Relaxed crystal structures

BiBO3 (R-3c), relaxed in HSE06:
{"group": "R-3c", "cell": {"a": 5.1, "c": 17.346}, "sites": [["B", "6a", 0, 0, 0.25], ["Bi", "6b", 0, 0, 0], ["O", "18e", 0.2699, 0, 0.25]]}

BaPoO3 (R-3c), relaxed in HSE06:
{"group": "R-3c", "cell": {"a": 6.218, "c": 15.092}, "sites": [["Ba", "6a", 0, 0, 0.25], ["Po", "6b", 0, 0, 0], ["O", "18e", 0.4369, 0, 0.25]]}
